Relaxed structures: Pm-3m CsCl(110) on Imma MgB7(010)

2 cells of CsCl(110) on 1 of MgB7(010), with [1-10] along [100]; the film is strained by +2.9% and −1.1% in the plane and −0.8% along its normal. The learned potential PET-MAD placed the film on the substrate, for up to three pairs of terminations. DFT then relaxed up to 6 Å on each side of the interface, with the rest of the substrate held and the rest of the film rigid, and the same atoms of each slab alone.

The interface (112 B, 14 Cl, 14 Cs and 16 Mg atoms), relaxed in r2SCAN+rVV10:
156
Lattice="5.9545 0 0 0 8.0925 0 0 0 53.76" pbc="T T F"
Mg 4.498 1.989 6.776
Mg 5.935 5.217 7.248
B 5.944 7.854 7.69
B 3 4.261 7.761
B 0.029 3.065 8.003
B 2.958 0.984 8.148
B 0.026 1.389 8.448
B 4.498 0.346 8.545
B 1.458 0.353 8.541
B 2.97 2.672 8.451
B 1.521 3.699 8.546
B 4.454 3.698 8.576
B 2.051 5.392 8.738
B 3.911 5.39 8.749
B 0.949 6.776 8.763
B 5.014 6.773 8.769
B 0.932 1.325 10.034
B 5.027 1.327 10.045
B 2.05 2.719 10.046
B 3.91 2.719 10.064
B 1.515 4.409 10.208
B 4.447 4.406 10.223
B 1.471 7.732 10.209
B 4.482 7.734 10.215
B 2.979 5.47 10.261
B 0.001 6.676 10.275
B 0.002 4.97 10.894
B 2.977 7.168 10.899
B 0.001 0.204 11.111
B 2.977 3.841 11.112
Mg 2.977 1.097 11.977
Mg 0 2.95 11.977
Mg 1.489 6.069 11.977
Mg 4.466 6.069 11.977
B 0 0.198 12.848
B 2.977 3.848 12.848
B 0 4.98 13.105
B 2.977 7.159 13.105
B 2.977 5.473 13.72
B 0 6.666 13.72
B 1.506 4.408 13.766
B 4.448 4.408 13.766
B 1.471 7.731 13.766
B 4.484 7.731 13.766
B 0.927 1.322 13.915
B 5.027 1.322 13.915
B 2.05 2.724 13.915
B 3.904 2.724 13.915
B 2.05 5.368 15.247
B 3.904 5.368 15.247
B 0.927 6.771 15.247
B 5.027 6.771 15.247
B 1.471 0.361 15.395
B 4.484 0.361 15.395
B 0 1.427 15.442
B 2.977 2.619 15.442
B 1.506 3.685 15.395
B 4.448 3.685 15.395
B 2.977 0.934 16.057
B 0 3.113 16.057
B 2.977 4.244 16.314
B 0 7.894 16.314
Mg 1.489 2.023 17.185
Mg 4.466 2.023 17.185
Mg 0 5.143 17.185
Mg 2.977 6.996 17.185
B 2.977 4.244 18.056
B 0 7.894 18.056
B 2.977 0.934 18.313
B 0 3.113 18.313
B 0 1.427 18.928
B 2.977 2.619 18.928
B 1.471 0.361 18.974
B 4.483 0.361 18.974
B 1.506 3.685 18.974
B 4.448 3.685 18.974
B 2.05 5.368 19.123
B 3.904 5.368 19.123
B 0.927 6.771 19.123
B 5.027 6.771 19.123
B 0.927 1.322 20.455
B 5.027 1.322 20.455
B 2.05 2.724 20.455
B 3.904 2.724 20.455
B 1.506 4.408 20.603
B 4.448 4.408 20.603
B 2.977 5.473 20.65
B 0 6.666 20.65
B 1.471 7.731 20.603
B 4.483 7.731 20.603
B 0 4.98 21.265
B 2.977 7.159 21.265
B 0 0.198 21.522
B 2.977 3.848 21.522
Mg 2.977 1.097 22.393
Mg 0 2.95 22.393
Mg 1.489 6.069 22.393
Mg 4.466 6.069 22.393
B 5.949 0.214 23.26
B 2.979 3.838 23.305
B 0.004 4.978 23.515
B 2.983 7.165 23.507
B 2.989 5.476 24.114
B 5.953 6.68 24.12
B 1.466 7.739 24.137
B 1.499 4.405 24.179
B 4.463 4.402 24.171
B 4.491 7.731 24.19
B 0.926 1.335 24.323
B 5.024 1.322 24.364
B 2.049 2.718 24.369
B 3.91 2.712 24.366
B 2.047 5.393 25.623
B 3.944 5.396 25.63
B 0.929 6.786 25.625
B 1.497 0.367 25.733
B 5.044 6.78 25.665
B 4.459 3.673 25.831
B 4.493 0.344 25.866
B 5.95 1.348 25.93
B 1.536 3.69 25.863
B 2.997 2.612 25.958
B 0.016 3.018 26.196
B 3.011 0.974 26.415
B 3.001 4.252 26.505
B 0.072 7.883 26.735
Mg 2.727 7.061 27.241
Mg 1.422 1.572 27.766
Cs 5.645 5.14 28.746
Cl 2.672 6.372 29.561
Cs 4.601 1.014 29.865
Cl 1.619 2.664 29.863
Cs 2.046 4.786 32.605
Cl 5.039 6.858 32.57
Cs 1.947 0.706 32.732
Cl 4.941 2.797 32.721
Cs 4.98 0.746 35.513
Cl 2.003 2.769 35.513
Cs 4.98 4.793 35.513
Cl 2.003 6.816 35.513
Cs 2.003 0.746 38.384
Cl 4.98 2.769 38.384
Cs 2.003 4.793 38.384
Cl 4.98 6.816 38.384
Cs 4.98 0.746 41.256
Cl 2.003 2.769 41.256
Cs 4.98 4.793 41.256
Cl 2.003 6.816 41.256
Cs 2.011 0.752 44.147
Cs 2.011 4.798 44.147
Cl 4.978 2.768 44.17
Cl 4.978 6.814 44.17
Cs 4.977 0.748 47.011
Cl 1.993 2.77 46.989
Cs 4.977 4.794 47.011
Cl 1.993 6.816 46.989

The strained slab of Pm-3m CsCl(110) alone (14 Cl and 14 Cs atoms), relaxed in r2SCAN+rVV10:
28
Lattice="5.9545 0 0 0 8.0925 0 0 0 30.72" pbc="T T F"
Cs 5.067 0.737 6.73
Cl 2.081 2.759 6.747
Cs 5.081 4.784 6.729
Cl 2.083 6.804 6.753
Cs 2.089 0.733 9.588
Cl 5.074 2.756 9.567
Cs 2.108 4.779 9.589
Cl 5.074 6.801 9.574
Cs 5.069 0.735 12.493
Cl 2.092 2.759 12.493
Cs 5.069 4.782 12.493
Cl 2.092 6.805 12.493
Cs 2.092 0.735 15.365
Cl 5.069 2.759 15.365
Cs 2.092 4.782 15.365
Cl 5.069 6.805 15.365
Cs 5.069 0.735 18.236
Cl 2.092 2.759 18.236
Cs 5.069 4.782 18.236
Cl 2.092 6.805 18.236
Cs 2.1 0.741 21.127
Cs 2.1 4.787 21.127
Cl 5.067 2.757 21.151
Cl 5.067 6.803 21.151
Cs 5.066 0.737 23.991
Cl 2.082 2.759 23.969
Cs 5.066 4.783 23.991
Cl 2.082 6.806 23.969
